Relaxed structures from a DFT study of these cases:
- GeH4 adsorbed on Si(100)-(2×1), with one Cl on each dimer atom
- the reaction Cl* + GeH4 → H* + GeH3Cl on Si(100)-(2×1), with one Cl on each dimer atom
- the reaction GeH4 → GeH3* + H* (opening one of the surface's Si-Si bonds) on Si(100)-(2×1), with one Cl on each dimer atom

They can include metastable forms and reference structures, such as a clean host or a free molecule. Learned potentials proposed many of the starting structures, and made any amorphous part.

A slab (Cl8GeH20Si56), relaxed in r2SCAN+rVV10 with the first 32 atoms held:
85
Lattice="10.8715 0 0 0 10.8715 0 0 0 27.5" pbc="T T F"
H 0.805 0.805 6.004
H 6.24 0.804 6
H 1.913 1.913 6.004
H 7.35 1.914 6
H 3.523 3.523 6.004
H 8.958 3.522 6
H 4.63 4.63 6.004
H 10.068 4.632 6
H 0.804 6.24 6
H 6.241 6.241 6.004
H 7.348 7.348 6.004
H 1.914 7.35 6
H 3.522 8.958 6
H 8.959 8.959 6.004
H 4.632 10.068 6
H 10.066 10.066 6.004
Si 0 0 6.927
Si 5.436 0 6.927
Si 2.718 2.718 6.927
Si 8.154 2.718 6.927
Si 0 5.436 6.927
Si 5.436 5.436 6.927
Si 2.718 8.154 6.927
Si 8.154 8.154 6.927
Si 4.077 1.359 8.286
Si 9.513 1.359 8.286
Si 1.359 4.077 8.286
Si 6.795 4.077 8.286
Si 4.077 6.795 8.286
Si 9.513 6.795 8.286
Si 1.359 9.513 8.286
Si 6.795 9.513 8.286
Si 8.132 0.022 9.643
Si 5.458 2.696 9.643
Si 10.85 2.74 9.643
Si 8.176 5.414 9.642
Si 2.696 5.458 9.642
Si 0.022 8.133 9.643
Si 5.414 8.176 9.643
Si 2.74 10.85 9.643
Si 1.359 1.359 10.923
Si 4.077 4.077 10.921
Si 6.795 6.795 10.921
Si 9.513 9.513 10.923
Si 6.795 1.359 11.077
Si 9.512 4.077 11.077
Si 1.358 6.795 11.077
Si 4.077 9.513 11.077
Si 0 0 12.245
Si 2.718 2.718 12.244
Si 5.436 5.436 12.242
Si 8.153 8.154 12.244
Si 5.436 0.001 12.474
Si 8.154 2.718 12.474
Si -0.001 5.436 12.473
Si 2.717 8.154 12.473
Si 9.578 1.294 13.726
Si 4.011 1.424 13.725
Si 1.423 4.011 13.723
Si 6.728 4.142 13.723
Si 4.142 6.73 13.721
Si 9.446 6.86 13.724
Si 6.86 9.447 13.725
Si 1.293 9.578 13.726
Si 2.214 0.503 14.939
Si 0.504 2.215 14.939
Si 4.932 3.222 14.937
Si 3.222 4.933 14.933
Si 7.648 5.94 14.936
Si 5.938 7.651 14.936
Si 10.368 8.655 14.938
Si 8.658 10.367 14.939
Cl 2.709 0.006 16.874
Cl 0.015 2.718 16.874
Cl 5.426 2.728 16.873
Cl 2.73 5.437 16.868
Cl 8.143 5.443 16.871
Cl 5.44 8.146 16.871
Cl 10.866 8.151 16.872
Cl 8.162 10.865 16.874
H 10.434 5.247 18.927
H 1.37 6.804 19.599
H 1.658 4.359 19.92
Ge 0.659 5.505 19.948
H 0.051 5.617 21.337

A slab (Cl8GeH20Si56), relaxed in r2SCAN+rVV10 with the first 32 atoms held:
85
Lattice="10.8715 0 0 0 10.8715 0 0 0 27.5" pbc="T T F"
H 0.805 0.805 6.004
H 6.24 0.804 6
H 1.913 1.913 6.004
H 7.35 1.914 6
H 3.523 3.523 6.004
H 8.958 3.522 6
H 4.63 4.63 6.004
H 10.068 4.632 6
H 0.804 6.24 6
H 6.241 6.241 6.004
H 7.348 7.348 6.004
H 1.914 7.35 6
H 3.522 8.958 6
H 8.959 8.959 6.004
H 4.632 10.068 6
H 10.066 10.066 6.004
Si 0 0 6.927
Si 5.436 0 6.927
Si 2.718 2.718 6.927
Si 8.154 2.718 6.927
Si 0 5.436 6.927
Si 5.436 5.436 6.927
Si 2.718 8.154 6.927
Si 8.154 8.154 6.927
Si 4.077 1.359 8.286
Si 9.513 1.359 8.286
Si 1.359 4.077 8.286
Si 6.795 4.077 8.286
Si 4.077 6.795 8.286
Si 9.513 6.795 8.286
Si 1.359 9.513 8.286
Si 6.795 9.513 8.286
Si 8.132 0.022 9.643
Si 5.458 2.696 9.643
Si 10.85 2.74 9.643
Si 8.175 5.415 9.643
Si 2.696 5.458 9.643
Si 0.022 8.132 9.643
Si 5.414 8.176 9.643
Si 2.74 10.85 9.643
Si 1.359 1.359 10.922
Si 4.077 4.077 10.922
Si 6.794 6.795 10.922
Si 9.513 9.513 10.922
Si 6.794 1.359 11.077
Si 9.512 4.077 11.077
Si 1.359 6.795 11.077
Si 4.077 9.513 11.077
Si 0 0 12.244
Si 2.718 2.718 12.244
Si 5.436 5.436 12.244
Si 8.153 8.155 12.243
Si 5.435 0.001 12.474
Si 8.153 2.718 12.474
Si 0 5.436 12.473
Si 2.718 8.154 12.474
Si 9.578 1.294 13.724
Si 4.011 1.425 13.725
Si 1.424 4.012 13.723
Si 6.729 4.143 13.725
Si 4.142 6.73 13.724
Si 9.446 6.861 13.723
Si 6.86 9.447 13.725
Si 1.293 9.578 13.725
Si 2.214 0.504 14.938
Si 0.504 2.215 14.936
Si 4.931 3.223 14.938
Si 3.22 4.933 14.936
Si 7.651 5.94 14.937
Si 5.939 7.65 14.938
Si 10.367 8.657 14.937
Si 8.657 10.368 14.937
Cl 2.708 0.009 16.874
Cl 0.01 2.716 16.871
Cl 5.427 2.729 16.875
Cl 2.718 5.432 16.87
Cl 8.154 5.444 16.871
Cl 5.441 8.145 16.873
Cl 10.862 8.153 16.871
Cl 8.162 10.867 16.872
H 10.02 4.656 19.308
H 0.809 6.493 19.452
H 1.529 4.142 19.794
Ge 0.404 5.14 20.016
H 0.127 5.273 21.505

A slab (Cl8GeH20Si56), relaxed in r2SCAN+rVV10 with the first 32 atoms held:
85
Lattice="10.8715 0 0 0 10.8715 0 0 0 27.5" pbc="T T F"
H 0.805 0.805 6.004
H 6.24 0.804 6
H 1.913 1.913 6.004
H 7.35 1.914 6
H 3.523 3.523 6.004
H 8.958 3.522 6
H 4.63 4.63 6.004
H 10.068 4.632 6
H 0.804 6.24 6
H 6.241 6.241 6.004
H 7.348 7.348 6.004
H 1.914 7.35 6
H 3.522 8.958 6
H 8.959 8.959 6.004
H 4.632 10.068 6
H 10.066 10.066 6.004
Si 0 0 6.927
Si 5.436 0 6.927
Si 2.718 2.718 6.927
Si 8.154 2.718 6.927
Si 0 5.436 6.927
Si 5.436 5.436 6.927
Si 2.718 8.154 6.927
Si 8.154 8.154 6.927
Si 4.077 1.359 8.286
Si 9.513 1.359 8.286
Si 1.359 4.077 8.286
Si 6.795 4.077 8.286
Si 4.077 6.795 8.286
Si 9.513 6.795 8.286
Si 1.359 9.513 8.286
Si 6.795 9.513 8.286
Si 8.132 0.022 9.643
Si 5.458 2.696 9.643
Si 10.85 2.74 9.643
Si 8.176 5.414 9.642
Si 2.696 5.458 9.643
Si 0.022 8.133 9.643
Si 5.414 8.176 9.643
Si 2.74 10.85 9.643
Si 1.359 1.359 10.923
Si 4.077 4.077 10.921
Si 6.796 6.795 10.922
Si 9.513 9.513 10.923
Si 6.795 1.359 11.077
Si 9.513 4.077 11.077
Si 1.359 6.795 11.077
Si 4.077 9.513 11.077
Si 0 0.001 12.246
Si 2.718 2.718 12.244
Si 5.436 5.436 12.242
Si 8.154 8.154 12.245
Si 5.436 0 12.474
Si 8.154 2.718 12.474
Si 0 5.436 12.474
Si 2.717 8.155 12.473
Si 9.579 1.294 13.727
Si 4.011 1.424 13.725
Si 1.424 4.011 13.724
Si 6.729 4.142 13.723
Si 4.143 6.73 13.721
Si 9.447 6.86 13.725
Si 6.861 9.448 13.725
Si 1.293 9.578 13.726
Si 2.215 0.503 14.939
Si 0.505 2.215 14.94
Si 4.932 3.222 14.937
Si 3.223 4.933 14.931
Si 7.647 5.94 14.935
Si 5.938 7.651 14.936
Si 10.369 8.655 14.939
Si 8.658 10.367 14.94
Cl 2.712 0.006 16.874
Cl 0.016 2.719 16.875
Cl 5.425 2.729 16.874
Cl 2.733 5.437 16.867
Cl 8.139 5.443 16.871
Cl 5.441 8.147 16.871
Cl 10.866 8.15 16.873
Cl 8.162 10.865 16.875
H 10.466 5.378 18.871
H 1.509 6.738 19.666
H 1.545 4.266 19.927
Ge 0.664 5.504 19.945
H 0.008 5.641 21.309

A slab (Cl8GeH20Si56), relaxed in r2SCAN+rVV10 with the first 32 atoms held:
85
Lattice="10.8715 0 0 0 10.8715 0 0 0 27.5" pbc="T T F"
H 0.805 0.805 6.004
H 6.24 0.804 6
H 1.913 1.913 6.004
H 7.35 1.914 6
H 3.523 3.523 6.004
H 8.958 3.522 6
H 4.63 4.63 6.004
H 10.068 4.632 6
H 0.804 6.24 6
H 6.241 6.241 6.004
H 7.348 7.348 6.004
H 1.914 7.35 6
H 3.522 8.958 6
H 8.959 8.959 6.004
H 4.632 10.068 6
H 10.066 10.066 6.004
Si 0 0 6.927
Si 5.436 0 6.927
Si 2.718 2.718 6.927
Si 8.154 2.718 6.927
Si 0 5.436 6.927
Si 5.436 5.436 6.927
Si 2.718 8.154 6.927
Si 8.154 8.154 6.927
Si 4.077 1.359 8.286
Si 9.513 1.359 8.286
Si 1.359 4.077 8.286
Si 6.795 4.077 8.286
Si 4.077 6.795 8.286
Si 9.513 6.795 8.286
Si 1.359 9.513 8.286
Si 6.795 9.513 8.286
Si 8.132 0.022 9.643
Si 5.458 2.696 9.643
Si 10.85 2.74 9.643
Si 8.176 5.414 9.642
Si 2.696 5.458 9.643
Si 0.022 8.133 9.643
Si 5.414 8.176 9.643
Si 2.74 10.85 9.643
Si 1.359 1.359 10.923
Si 4.076 4.077 10.921
Si 6.795 6.795 10.921
Si 9.513 9.513 10.923
Si 6.794 1.359 11.077
Si 9.512 4.077 11.077
Si 1.358 6.795 11.077
Si 4.077 9.513 11.077
Si 0 0 12.246
Si 2.718 2.718 12.243
Si 5.436 5.436 12.242
Si 8.153 8.154 12.244
Si 5.435 0.001 12.474
Si 8.153 2.718 12.474
Si -0.001 5.436 12.473
Si 2.717 8.155 12.473
Si 9.578 1.294 13.726
Si 4.01 1.425 13.725
Si 1.423 4.011 13.722
Si 6.728 4.143 13.723
Si 4.143 6.73 13.721
Si 9.446 6.861 13.724
Si 6.86 9.448 13.725
Si 1.292 9.578 13.727
Si 2.213 0.504 14.939
Si 0.503 2.216 14.938
Si 4.931 3.223 14.937
Si 3.221 4.934 14.931
Si 7.648 5.94 14.935
Si 5.938 7.651 14.936
Si 10.368 8.655 14.94
Si 8.658 10.367 14.939
Cl 2.708 0.009 16.875
Cl 0.012 2.722 16.873
Cl 5.425 2.73 16.873
Cl 2.726 5.439 16.866
Cl 8.145 5.443 16.87
Cl 5.439 8.146 16.871
Cl 10.863 8.148 16.874
Cl 8.161 10.866 16.873
H 10.21 5.184 19.164
H 1.299 6.633 19.631
H 1.538 4.162 19.687
Ge 0.608 5.326 19.989
H 0.256 5.326 21.468

A slab (Cl8GeH20Si56), relaxed in r2SCAN+rVV10 with the first 32 atoms held:
85
Lattice="10.8715 0 0 0 10.8715 0 0 0 27.5" pbc="T T F"
H 0.805 0.805 6.004
H 6.24 0.804 6
H 1.913 1.913 6.004
H 7.35 1.914 6
H 3.523 3.523 6.004
H 8.958 3.522 6
H 4.63 4.63 6.004
H 10.068 4.632 6
H 0.804 6.24 6
H 6.241 6.241 6.004
H 7.348 7.348 6.004
H 1.914 7.35 6
H 3.522 8.958 6
H 8.959 8.959 6.004
H 4.632 10.068 6
H 10.066 10.066 6.004
Si 0 0 6.927
Si 5.436 0 6.927
Si 2.718 2.718 6.927
Si 8.154 2.718 6.927
Si 0 5.436 6.927
Si 5.436 5.436 6.927
Si 2.718 8.154 6.927
Si 8.154 8.154 6.927
Si 4.077 1.359 8.286
Si 9.513 1.359 8.286
Si 1.359 4.077 8.286
Si 6.795 4.077 8.286
Si 4.077 6.795 8.286
Si 9.513 6.795 8.286
Si 1.359 9.513 8.286
Si 6.795 9.513 8.286
Si 8.132 0.022 9.643
Si 5.457 2.696 9.643
Si 10.85 2.74 9.643
Si 8.176 5.415 9.643
Si 2.696 5.458 9.643
Si 0.022 8.132 9.643
Si 5.414 8.176 9.643
Si 2.74 10.85 9.643
Si 1.359 1.359 10.922
Si 4.077 4.077 10.922
Si 6.795 6.795 10.922
Si 9.513 9.513 10.922
Si 6.795 1.359 11.077
Si 9.513 4.077 11.077
Si 1.359 6.795 11.077
Si 4.077 9.513 11.077
Si 0 0 12.244
Si 2.718 2.718 12.244
Si 5.436 5.436 12.244
Si 8.154 8.154 12.244
Si 5.436 0 12.474
Si 8.154 2.718 12.473
Si 0 5.436 12.474
Si 2.718 8.154 12.474
Si 9.578 1.294 13.724
Si 4.011 1.424 13.725
Si 1.424 4.012 13.725
Si 6.729 4.143 13.723
Si 4.142 6.729 13.725
Si 9.447 6.86 13.725
Si 6.86 9.447 13.725
Si 1.294 9.578 13.725
Si 2.214 0.504 14.938
Si 0.503 2.215 14.938
Si 4.932 3.223 14.935
Si 3.221 4.933 14.938
Si 7.651 5.938 14.938
Si 5.94 7.649 14.938
Si 10.368 8.657 14.938
Si 8.658 10.368 14.936
Cl 2.712 0.011 16.873
Cl 0.006 2.71 16.874
Cl 5.434 2.728 16.87
Cl 2.726 5.428 16.874
Cl 8.147 5.441 16.873
Cl 5.447 8.147 16.873
Cl 10.865 8.161 16.873
Cl 8.164 10.87 16.871
H 5.289 10.704 18.7
H 6.864 1.537 19.577
Ge 5.885 0.437 19.961
H 6.617 10.231 20.744
H 4.774 1.027 20.816

A slab (Cl8GeH20Si56), relaxed in r2SCAN+rVV10 with the first 32 atoms held:
85
Lattice="10.8715 0 0 0 10.8715 0 0 0 27.5" pbc="T T F"
H 0.805 0.805 6.004
H 6.24 0.804 6
H 1.913 1.913 6.004
H 7.35 1.914 6
H 3.523 3.523 6.004
H 8.958 3.522 6
H 4.63 4.63 6.004
H 10.068 4.632 6
H 0.804 6.24 6
H 6.241 6.241 6.004
H 7.348 7.348 6.004
H 1.914 7.35 6
H 3.522 8.958 6
H 8.959 8.959 6.004
H 4.632 10.068 6
H 10.066 10.066 6.004
Si 0 0 6.927
Si 5.436 0 6.927
Si 2.718 2.718 6.927
Si 8.154 2.718 6.927
Si 0 5.436 6.927
Si 5.436 5.436 6.927
Si 2.718 8.154 6.927
Si 8.154 8.154 6.927
Si 4.077 1.359 8.286
Si 9.513 1.359 8.286
Si 1.359 4.077 8.286
Si 6.795 4.077 8.286
Si 4.077 6.795 8.286
Si 9.513 6.795 8.286
Si 1.359 9.513 8.286
Si 6.795 9.513 8.286
Si 8.132 0.022 9.643
Si 5.458 2.696 9.643
Si 10.85 2.74 9.643
Si 8.176 5.414 9.642
Si 2.696 5.458 9.643
Si 0.022 8.133 9.643
Si 5.414 8.176 9.643
Si 2.74 10.85 9.643
Si 1.359 1.359 10.923
Si 4.077 4.077 10.922
Si 6.796 6.795 10.921
Si 9.513 9.514 10.923
Si 6.795 1.359 11.077
Si 9.513 4.077 11.077
Si 1.359 6.795 11.077
Si 4.077 9.513 11.077
Si 0 0.001 12.246
Si 2.718 2.718 12.244
Si 5.437 5.436 12.242
Si 8.154 8.154 12.244
Si 5.436 0 12.474
Si 8.154 2.718 12.474
Si 0 5.436 12.473
Si 2.717 8.155 12.473
Si 9.578 1.294 13.727
Si 4.011 1.424 13.726
Si 1.424 4.011 13.723
Si 6.729 4.143 13.723
Si 4.143 6.731 13.721
Si 9.447 6.86 13.724
Si 6.861 9.448 13.726
Si 1.293 9.578 13.726
Si 2.214 0.504 14.94
Si 0.504 2.216 14.939
Si 4.932 3.222 14.937
Si 3.222 4.934 14.931
Si 7.649 5.939 14.936
Si 5.939 7.65 14.937
Si 10.369 8.655 14.94
Si 8.658 10.367 14.94
Cl 2.709 0.007 16.875
Cl 0.015 2.724 16.874
Cl 5.426 2.729 16.874
Cl 2.731 5.439 16.866
Cl 8.144 5.443 16.872
Cl 5.441 8.146 16.872
Cl 10.866 8.149 16.873
Cl 8.163 10.865 16.876
H 10.374 5.348 18.995
H 1.459 6.727 19.64
H 1.576 4.253 19.806
Ge 0.671 5.466 19.96
H 0.152 5.54 21.388

A slab (Cl7H17Si56), relaxed in r2SCAN+rVV10 with the first 32 atoms held:
80
Lattice="10.8715 0 0 0 10.8715 0 0 0 27.5" pbc="T T F"
H 0.805 0.805 6.004
H 6.24 0.804 6
H 1.913 1.913 6.004
H 7.35 1.914 6
H 3.523 3.523 6.004
H 8.958 3.522 6
H 4.63 4.63 6.004
H 10.068 4.632 6
H 0.804 6.24 6
H 6.241 6.241 6.004
H 1.914 7.35 6
H 7.348 7.348 6.004
H 3.522 8.958 6
H 8.959 8.959 6.004
H 4.632 10.068 6
H 10.066 10.066 6.004
Si 0 0 6.927
Si 5.436 0 6.927
Si 2.718 2.718 6.927
Si 8.154 2.718 6.927
Si 0 5.436 6.927
Si 5.436 5.436 6.927
Si 2.718 8.154 6.927
Si 8.154 8.154 6.927
Si 4.077 1.359 8.286
Si 9.513 1.359 8.286
Si 1.359 4.077 8.286
Si 6.795 4.077 8.286
Si 4.077 6.795 8.286
Si 9.513 6.795 8.286
Si 1.359 9.513 8.286
Si 6.795 9.513 8.286
Si 8.133 0.02 9.644
Si 5.457 2.696 9.642
Si 10.849 2.74 9.643
Si 8.176 5.415 9.642
Si 2.695 5.458 9.642
Si 0.022 8.131 9.643
Si 5.413 8.177 9.643
Si 2.739 10.849 9.642
Si 1.358 1.358 10.92
Si 4.076 4.078 10.919
Si 6.796 6.796 10.92
Si 9.515 9.511 10.924
Si 6.796 1.359 11.075
Si 9.513 4.079 11.079
Si 1.359 6.795 11.078
Si 4.075 9.513 11.08
Si 2.718 2.716 12.238
Si 5.438 5.436 12.238
Si 8.156 8.15 12.246
Si 0.005 10.869 12.245
Si 5.433 0.004 12.473
Si 8.15 2.72 12.472
Si 0.003 5.436 12.478
Si 2.717 8.151 12.478
Si 9.58 1.296 13.716
Si 4.015 1.437 13.723
Si 1.432 4.009 13.723
Si 6.716 4.138 13.721
Si 4.145 6.723 13.724
Si 9.448 6.859 13.735
Si 6.858 9.447 13.719
Si 1.294 9.576 13.735
Si 2.222 0.51 14.932
Si 0.504 2.214 14.932
Si 3.235 4.92 14.942
Si 7.643 5.929 14.93
Si 5.941 7.65 14.933
Si 10.36 8.664 14.946
Si 8.65 10.378 14.928
Si 4.94 3.215 14.962
H 5.302 2.85 16.358
Cl 8.127 0.035 16.851
Cl 2.748 0.051 16.873
Cl 0.002 2.708 16.868
Cl 8.096 5.398 16.871
Cl 2.703 5.452 16.864
Cl 5.447 8.144 16.872
Cl 10.842 8.179 16.889

A slab (Cl8GeH20Si56), relaxed in r2SCAN+rVV10 with the first 32 atoms held:
85
Lattice="10.8715 0 0 0 10.8715 0 0 0 27.5" pbc="T T F"
H 0.805 0.805 6.004
H 6.24 0.804 6
H 1.913 1.913 6.004
H 7.35 1.914 6
H 3.523 3.523 6.004
H 8.958 3.522 6
H 4.63 4.63 6.004
H 10.068 4.632 6
H 0.804 6.24 6
H 6.241 6.241 6.004
H 1.914 7.35 6
H 7.348 7.348 6.004
H 3.522 8.958 6
H 8.959 8.959 6.004
H 4.632 10.068 6
H 10.066 10.066 6.004
Si 0 0 6.927
Si 5.436 0 6.927
Si 2.718 2.718 6.927
Si 8.154 2.718 6.927
Si 0 5.436 6.927
Si 5.436 5.436 6.927
Si 2.718 8.154 6.927
Si 8.154 8.154 6.927
Si 4.077 1.359 8.286
Si 9.513 1.359 8.286
Si 1.359 4.077 8.286
Si 6.795 4.077 8.286
Si 4.077 6.795 8.286
Si 9.513 6.795 8.286
Si 1.359 9.513 8.286
Si 6.795 9.513 8.286
Si 8.133 0.021 9.643
Si 5.458 2.696 9.642
Si 10.85 2.74 9.643
Si 8.175 5.414 9.643
Si 2.696 5.458 9.642
Si 0.021 8.131 9.643
Si 5.415 8.175 9.643
Si 2.739 10.85 9.643
Si 1.357 1.358 10.923
Si 4.078 4.078 10.922
Si 6.796 6.795 10.923
Si 9.512 9.513 10.923
Si 6.795 1.359 11.077
Si 9.512 4.076 11.076
Si 1.359 6.796 11.077
Si 4.078 9.512 11.077
Si -0.001 0 12.245
Si 2.717 2.72 12.242
Si 5.438 5.436 12.245
Si 8.154 8.153 12.247
Si 5.437 0 12.472
Si 8.154 2.718 12.474
Si -0.001 5.436 12.474
Si 2.718 8.153 12.473
Si 9.577 1.293 13.727
Si 4.013 1.425 13.72
Si 1.424 4.012 13.725
Si 6.73 4.142 13.726
Si 4.143 6.729 13.726
Si 9.448 6.859 13.728
Si 6.861 9.447 13.727
Si 1.293 9.577 13.724
Si 2.216 0.504 14.932
Si 0.504 2.215 14.937
Si 4.933 3.219 14.938
Si 3.222 4.931 14.938
Si 7.649 5.94 14.94
Si 5.938 7.652 14.942
Si 10.369 8.658 14.94
Si 8.656 10.369 14.944
Cl 2.718 0.009 16.867
Cl 0.013 2.705 16.876
Cl 5.425 2.72 16.873
Cl 2.73 5.424 16.874
Cl 8.144 5.447 16.877
Cl 5.439 8.15 16.876
Cl 0.005 8.17 16.875
Cl 8.162 10.862 16.881
H 2.837 7.626 19.064
H 3.915 9.77 19.661
H 1.457 9.519 19.89
Ge 2.794 8.806 20.019
H 2.985 8.314 21.444

A slab (Cl8GeH20Si56), relaxed in r2SCAN+rVV10 with the first 32 atoms held:
85
Lattice="10.8715 0 0 0 10.8715 0 0 0 27.5" pbc="T T F"
H 0.805 0.805 6.004
H 6.24 0.804 6
H 1.913 1.913 6.004
H 7.35 1.914 6
H 3.523 3.523 6.004
H 8.958 3.522 6
H 4.63 4.63 6.004
H 10.068 4.632 6
H 0.804 6.24 6
H 6.241 6.241 6.004
H 1.914 7.35 6
H 7.348 7.348 6.004
H 3.522 8.958 6
H 8.959 8.959 6.004
H 4.632 10.068 6
H 10.066 10.066 6.004
Si 0 0 6.927
Si 5.436 0 6.927
Si 2.718 2.718 6.927
Si 8.154 2.718 6.927
Si 0 5.436 6.927
Si 5.436 5.436 6.927
Si 2.718 8.154 6.927
Si 8.154 8.154 6.927
Si 4.077 1.359 8.286
Si 9.513 1.359 8.286
Si 1.359 4.077 8.286
Si 6.795 4.077 8.286
Si 4.077 6.795 8.286
Si 9.513 6.795 8.286
Si 1.359 9.513 8.286
Si 6.795 9.513 8.286
Si 8.136 0.017 9.64
Si 5.456 2.696 9.639
Si 10.865 2.74 9.64
Si 8.169 5.424 9.64
Si 0.024 8.13 9.649
Si 5.412 8.164 9.64
Si 2.73 10.858 9.644
Si 2.693 5.461 9.651
Si 1.372 1.379 10.948
Si 4.078 4.074 10.924
Si 6.782 6.787 10.939
Si 9.515 9.512 10.929
Si 9.545 4.109 11.045
Si 6.795 1.355 11.062
Si 1.359 6.797 11.097
Si 4.04 9.477 11.052
Si 0.008 0.004 12.249
Si 8.15 8.148 12.248
Si 2.739 2.743 12.287
Si 5.422 5.414 12.269
Si 8.204 2.736 12.396
Si 5.411 10.824 12.402
Si -0.001 5.45 12.504
Si 2.706 8.147 12.516
Si 4.011 1.331 13.68
Si 9.578 1.332 13.684
Si 6.828 4.144 13.661
Si 6.816 9.444 13.685
Si 1.438 4.035 13.77
Si 4.138 6.694 13.764
Si 9.448 6.902 13.766
Si 1.248 9.577 13.771
Si 5.259 2.909 14.848
Si 0.493 2.225 14.937
Si 7.656 5.948 14.945
Si 5.933 7.65 14.937
Si 8.557 10.462 14.862
Si 2.199 0.5 14.952
H 4.205 3.962 15.04
Si 10.236 8.78 14.977
Si 2.788 5.37 15.198
Cl 1.486 6.903 15.799
Cl 5.855 2.389 16.731
Cl 8.053 0.084 16.791
Cl 2.715 0.02 16.89
Cl 10.834 2.733 16.867
Cl 8.122 5.43 16.884
Cl 5.42 8.146 16.873
Cl 10.326 8.64 17.045
Ge 3.236 4.641 17.443
H 3.095 3.129 17.532
H 4.643 5.059 17.849
H 2.198 5.327 18.317
